Relaxed surfaces of Gd2CrMo2O12 (Pba2)

Miller indices refer to the conventional cell with roughly a = 10.3 Å, b = 10.3 Å, c = 10.6 Å. A slab's termination, or an adsorbate's site, needn't be the most stable one. Unless it was free, the lattice is the bulk crystal's, which may come from another functional.

A (110) slab (4 Cr, 8 Gd, 8 Mo and 48 O atoms), relaxed in r2SCAN with the first 36 atoms held:
68
Lattice="10.6457 0 0 0 14.57 0 0 0 25.2345" pbc="T T F"
O 6.104 0.137 9.602
O 10.496 3.694 9.785
O 5.967 7.372 9.801
Mo 9.664 12.384 9.803
O 1.813 0.468 9.893
O 7.941 4.967 9.882
Mo 9.664 5.235 9.939
Gd 5.64 5.025 9.956
Gd 5.64 12.366 10.013
O 1.741 7.471 10.063
O 7.941 12.44 10.071
O 6.147 2.7 10.404
O 6.147 9.989 10.4
O 3.847 13.307 11.012
O 3.851 5.811 11.102
Mo 2.814 0.133 11.304
O 10.059 1.243 11.309
O 10.496 12.53 11.345
O 10.059 6.082 11.426
Mo 2.814 7.192 11.431
O 10.496 9.365 11.39
O 3.851 1.513 11.633
O 3.847 8.588 11.723
O 6.147 4.625 12.331
O 6.147 11.906 12.335
Gd 5.64 9.529 12.722
O 7.941 9.455 12.664
O 1.741 14.424 12.672
Mo 9.664 2.09 12.796
Gd 5.64 2.3 12.779
O 1.813 6.857 12.842
O 7.941 2.358 12.853
O 10.496 3.631 12.95
Mo 9.664 9.511 12.932
O 5.967 14.523 12.934
O 6.104 7.188 13.133
O 2.253 11.98 6.552
O 5.802 2.164 7.869
O 6.394 9.171 7.875
Mo 2.416 11.368 8.131
O 1.728 9.685 8.209
O 10.125 6.348 8.674
O 4.168 11.542 8.662
O 9.864 13.876 8.797
O 8.203 1.73 8.887
O 9.839 10.85 8.954
Cr 6.575 1.63 9.147
Gd 10.441 1.334 9.203
Gd 0.002 8.741 9.235
O 1.417 12.315 9.196
Cr 6.727 8.784 9.36
O 8.341 8.542 9.512
O 8.342 13.356 13.214
Cr 6.73 13.111 13.372
Gd 10.442 5.989 13.533
O 1.416 9.579 13.537
Gd 0.002 13.156 13.499
Cr 6.575 5.695 13.587
O 8.203 5.595 13.847
O 9.836 11.045 13.781
O 9.865 8.019 13.937
O 10.125 0.977 14.062
O 4.167 10.351 14.072
O 1.729 12.209 14.526
Mo 2.415 10.526 14.603
O 5.803 5.161 14.866
O 6.403 12.725 14.86
O 2.253 9.914 16.182

A (110) slab with H added as an adsorbate (4 Cr, 8 Gd, 1 H, 8 Mo and 48 O atoms, net moment 1 μB), relaxed in r2SCAN with the first 16 atoms held:
69
Lattice="10.6457 0 0 0 14.57 0 0 0 25.2345" pbc="T T F"
O 2.253 11.98 6.552
O 5.802 2.164 7.869
O 6.394 9.171 7.875
Mo 2.416 11.368 8.131
O 1.728 9.685 8.209
O 10.125 6.348 8.674
O 4.168 11.542 8.662
O 9.864 13.876 8.797
O 8.203 1.73 8.888
O 9.839 10.85 8.955
Cr 6.575 1.63 9.148
Gd 10.441 1.334 9.203
Gd 0.002 8.741 9.235
O 1.417 12.315 9.197
Cr 6.727 8.784 9.361
O 8.341 8.542 9.512
O 10.396 3.557 8.916
O 6.099 0.111 9.54
O 7.822 4.889 9.476
Mo 9.578 4.986 9.573
O 5.952 7.377 9.738
Mo 9.627 12.383 9.753
O 1.882 0.904 9.992
O 7.889 12.421 10.019
Gd 5.61 12.342 10.121
O 1.577 7.453 10.341
O 6.128 9.979 10.44
O 6.169 2.71 10.453
Gd 5.944 5.305 10.725
O 3.693 5.515 10.689
O 3.817 13.478 10.958
O 9.989 5.211 11.3
Mo 2.747 0.227 11.392
O 9.967 1.495 11.432
O 10.323 12.438 11.389
Mo 2.745 6.798 11.472
O 10.263 9.23 11.476
O 3.9 8.038 11.942
O 3.722 1.501 12.168
O 6.469 6.792 12.382
O 6.024 11.677 12.379
Gd 5.878 2.041 12.499
Gd 5.823 9.13 12.512
O 1.586 14.228 12.566
O 6.331 14.36 12.621
O 5.959 4.265 12.762
O 1.892 6.075 12.854
O 7.968 9.249 13.145
Mo 9.689 1.798 13.164
Mo 9.732 9.194 13.154
O 1.761 9.148 13.332
O 7.981 2.132 13.391
Gd 10.407 5.476 13.423
Cr 6.685 12.903 13.352
O 8.319 12.742 13.496
Gd 0.002 12.807 13.498
O 10.607 3.217 13.709
Cr 6.653 5.636 13.724
O 8.283 5.348 14.024
O 10.146 7.66 13.951
O 4.328 9.978 14.045
O 10.095 0.393 14.138
O 10.22 10.621 14.086
O 2.071 11.83 14.134
Mo 2.611 10.175 14.394
O 6.031 12.843 14.781
O 5.702 6.065 14.908
O 2.282 9.668 16.168
H 1.546 9.093 16.408

A (110) slab with H added as an adsorbate (4 Cr, 8 Gd, 1 H, 8 Mo and 48 O atoms, net moment 1 μB), relaxed in r2SCAN with the first 16 atoms held:
69
Lattice="10.6457 0 0 0 14.57 0 0 0 25.2345" pbc="T T F"
O 2.253 11.98 6.552
O 5.802 2.164 7.869
O 6.394 9.171 7.875
Mo 2.416 11.368 8.131
O 1.728 9.685 8.209
O 10.125 6.348 8.674
O 4.168 11.542 8.662
O 9.864 13.876 8.797
O 8.203 1.73 8.888
O 9.839 10.85 8.955
Cr 6.575 1.63 9.148
Gd 10.441 1.334 9.203
Gd 0.002 8.741 9.235
O 1.417 12.315 9.197
Cr 6.727 8.784 9.361
O 8.341 8.542 9.512
O 10.427 3.566 8.907
O 7.847 4.861 9.47
O 6.097 0.133 9.603
Mo 9.607 4.981 9.58
O 5.983 7.333 9.706
Mo 9.613 12.383 9.753
O 1.881 0.909 9.948
O 7.867 12.427 9.983
Gd 5.602 12.326 10.12
O 6.165 2.741 10.437
O 1.666 7.536 10.378
O 6.097 9.965 10.418
Gd 5.934 5.276 10.593
O 3.717 5.549 10.673
O 3.819 13.51 10.942
O 10.032 5.207 11.301
Mo 2.726 0.24 11.366
O 9.972 1.525 11.412
O 10.228 9.198 11.425
O 10.274 12.448 11.396
Mo 2.815 6.85 11.503
O 4.06 7.985 12.009
O 3.681 1.544 12.133
O 6.677 6.709 12.34
O 6.008 11.687 12.331
Gd 5.847 1.953 12.458
O 1.56 14.237 12.524
Gd 5.807 9.386 12.609
O 5.945 4.265 12.769
O 6.164 14.381 12.838
O 1.965 6.052 12.852
Mo 9.667 1.808 13.144
Mo 9.757 9.137 13.122
O 7.978 9.177 13.091
O 1.636 9.128 13.226
O 7.952 2.16 13.328
Gd 10.527 5.471 13.421
Cr 6.672 12.889 13.415
Gd 0.022 12.769 13.538
Cr 6.726 5.576 13.558
O 8.275 12.691 13.601
O 10.597 3.206 13.722
O 8.271 5.191 13.937
O 10.07 7.557 13.909
O 10.124 10.592 14.041
O 10.042 0.392 14.101
O 4.299 10.076 14.069
O 1.924 11.857 14.233
Mo 2.494 10.144 14.383
H 5.148 11.762 14.706
O 5.936 6.067 14.821
O 5.82 12.452 14.878
O 2.18 9.579 15.953

A (110) slab with H added as an adsorbate (4 Cr, 8 Gd, 1 H, 8 Mo and 48 O atoms, net moment 1 μB), relaxed in r2SCAN with the first 16 atoms held:
69
Lattice="10.6457 0 0 0 14.57 0 0 0 25.2345" pbc="T T F"
O 2.253 11.98 6.552
O 5.802 2.164 7.869
O 6.394 9.171 7.875
Mo 2.416 11.368 8.131
O 1.728 9.685 8.209
O 10.125 6.348 8.674
O 4.168 11.542 8.662
O 9.864 13.876 8.797
O 8.203 1.73 8.888
O 9.839 10.85 8.955
Cr 6.575 1.63 9.148
Gd 10.441 1.334 9.203
Gd 0.002 8.741 9.235
O 1.417 12.315 9.197
Cr 6.727 8.784 9.361
O 8.341 8.542 9.512
O 10.398 3.563 8.903
O 7.826 4.883 9.484
O 6.086 0.127 9.564
Mo 9.587 4.985 9.575
O 5.978 7.348 9.74
Mo 9.614 12.382 9.755
O 1.884 0.921 9.984
O 7.868 12.418 9.995
Gd 5.603 12.328 10.131
O 6.168 2.731 10.445
O 1.616 7.463 10.358
O 6.106 9.976 10.419
Gd 5.918 5.277 10.648
O 3.684 5.479 10.642
O 3.807 13.475 10.949
O 10.015 5.199 11.3
Mo 2.735 0.221 11.384
O 9.949 1.513 11.424
O 10.242 9.191 11.422
O 10.29 12.444 11.391
Mo 2.775 6.774 11.47
O 4.014 7.916 11.95
O 3.724 1.482 12.181
Gd 5.891 1.909 12.441
O 6.519 6.68 12.429
O 6.028 11.635 12.396
O 1.568 14.226 12.541
O 6.402 14.302 12.486
Gd 5.827 9.251 12.569
O 5.928 4.207 12.777
O 1.959 5.988 12.855
Mo 9.781 9.115 13.123
O 8.002 9.153 13.078
Mo 9.667 1.773 13.164
O 1.587 9.046 13.234
Cr 6.695 12.889 13.341
O 7.95 2.106 13.396
Gd 10.501 5.448 13.413
Gd 0.055 12.729 13.535
O 8.3 12.698 13.556
O 10.581 3.186 13.736
Cr 6.658 5.51 13.658
O 10.062 7.526 13.914
O 8.23 5.213 13.962
O 4.291 9.834 13.995
O 10.124 10.572 14.049
O 10.076 0.358 14.107
O 1.975 11.778 14.141
Mo 2.517 10.06 14.342
O 5.984 12.945 14.74
H 4.776 6.314 14.897
O 5.68 5.99 15.018
O 2.206 9.542 15.932

A (110) slab with H added as an adsorbate (4 Cr, 8 Gd, 1 H, 8 Mo and 48 O atoms, net moment 1 μB), relaxed in r2SCAN with the first 16 atoms held:
69
Lattice="10.6457 0 0 0 14.57 0 0 0 25.2345" pbc="T T F"
O 2.253 11.98 6.552
O 5.802 2.164 7.869
O 6.394 9.171 7.875
Mo 2.416 11.368 8.131
O 1.728 9.685 8.209
O 10.125 6.348 8.674
O 4.168 11.542 8.662
O 9.864 13.876 8.797
O 8.203 1.73 8.888
O 9.839 10.85 8.955
Cr 6.575 1.63 9.148
Gd 10.441 1.334 9.203
Gd 0.002 8.741 9.235
O 1.417 12.315 9.197
Cr 6.727 8.784 9.361
O 8.341 8.542 9.512
O 10.408 3.56 8.919
O 6.1 0.11 9.532
O 7.846 4.888 9.533
Mo 9.604 4.988 9.591
O 5.952 7.377 9.758
Mo 9.631 12.384 9.757
O 1.881 0.91 9.989
O 7.893 12.423 10.021
Gd 5.613 12.351 10.115
O 1.606 7.382 10.232
O 6.126 9.987 10.421
O 6.166 2.705 10.456
Gd 5.951 5.304 10.747
O 3.696 5.493 10.787
O 3.818 13.484 10.949
O 10.054 5.22 11.309
Mo 2.744 0.226 11.388
O 9.966 1.491 11.428
Mo 2.733 6.83 11.443
O 10.323 12.429 11.393
O 10.413 9.168 11.496
O 3.818 8.142 11.865
O 3.714 1.5 12.171
O 6.378 6.788 12.439
O 6.035 11.679 12.36
Gd 5.872 2.026 12.503
Gd 5.807 9.15 12.501
O 1.584 14.216 12.557
O 6.332 14.359 12.606
O 5.942 4.252 12.768
O 1.834 6.287 12.9
O 7.989 9.269 12.976
Mo 9.742 9.174 13.13
Mo 9.689 1.788 13.161
Cr 6.69 12.903 13.342
O 7.981 2.127 13.387
Gd 10.369 5.458 13.453
O 8.321 12.749 13.497
Gd 0.012 12.793 13.515
O 10.61 3.207 13.706
Cr 6.61 5.609 13.758
H 1.825 8.005 13.848
O 1.707 8.968 13.767
O 8.253 5.326 14.011
O 10.037 7.626 13.956
O 10.188 10.615 14.044
O 10.095 0.385 14.133
O 4.42 10.011 14.068
O 2.061 11.839 14.192
Mo 2.756 10.275 14.625
O 6.022 12.838 14.764
O 5.664 5.971 14.964
O 2.716 10.07 16.297

A (110) slab with H added as an adsorbate (4 Cr, 8 Gd, 1 H, 8 Mo and 48 O atoms, net moment 1 μB), relaxed in r2SCAN with the first 16 atoms held:
69
Lattice="10.6457 0 0 0 14.57 0 0 0 25.2345" pbc="T T F"
O 2.253 11.98 6.552
O 5.802 2.164 7.869
O 6.394 9.171 7.875
Mo 2.416 11.368 8.131
O 1.728 9.685 8.209
O 10.125 6.348 8.674
O 4.168 11.542 8.662
O 9.864 13.876 8.797
O 8.203 1.73 8.888
O 9.839 10.85 8.955
Cr 6.575 1.63 9.148
Gd 10.441 1.334 9.203
Gd 0.002 8.741 9.235
O 1.417 12.315 9.197
Cr 6.727 8.784 9.361
O 8.341 8.542 9.512
O 10.401 3.558 8.92
O 6.1 0.111 9.539
O 7.831 4.887 9.496
Mo 9.588 4.987 9.581
O 5.954 7.375 9.736
Mo 9.625 12.383 9.752
O 1.885 0.91 9.988
O 7.886 12.42 10.018
Gd 5.608 12.34 10.124
O 1.577 7.458 10.339
O 6.13 9.975 10.445
O 6.169 2.709 10.455
Gd 5.945 5.307 10.722
O 3.692 5.516 10.679
O 3.818 13.483 10.956
O 10.014 5.217 11.303
Mo 2.749 0.233 11.389
O 9.969 1.496 11.431
O 10.323 12.438 11.386
Mo 2.75 6.803 11.464
O 10.239 9.234 11.472
O 3.912 8.039 11.927
O 3.724 1.507 12.165
O 6.467 6.789 12.389
O 6.024 11.678 12.384
Gd 5.88 2.047 12.504
Gd 5.832 9.121 12.518
O 1.585 14.236 12.56
O 6.321 14.364 12.643
O 5.965 4.274 12.762
O 1.908 6.085 12.854
Mo 9.694 1.8 13.163
O 1.754 9.183 13.248
O 7.974 9.242 13.171
Mo 9.738 9.196 13.157
O 7.986 2.137 13.391
Gd 10.427 5.477 13.429
Cr 6.687 12.902 13.359
O 8.322 12.745 13.488
Gd 0.004 12.811 13.493
O 10.615 3.217 13.708
Cr 6.666 5.636 13.732
O 10.169 7.665 13.95
O 8.301 5.355 14.017
O 4.318 9.961 14.049
O 10.097 0.395 14.138
O 10.231 10.623 14.093
O 2.078 11.838 14.115
Mo 2.596 10.172 14.354
O 6.045 12.826 14.793
O 5.723 6.058 14.924
O 2.214 9.617 16.105
H 1.344 9.267 16.325
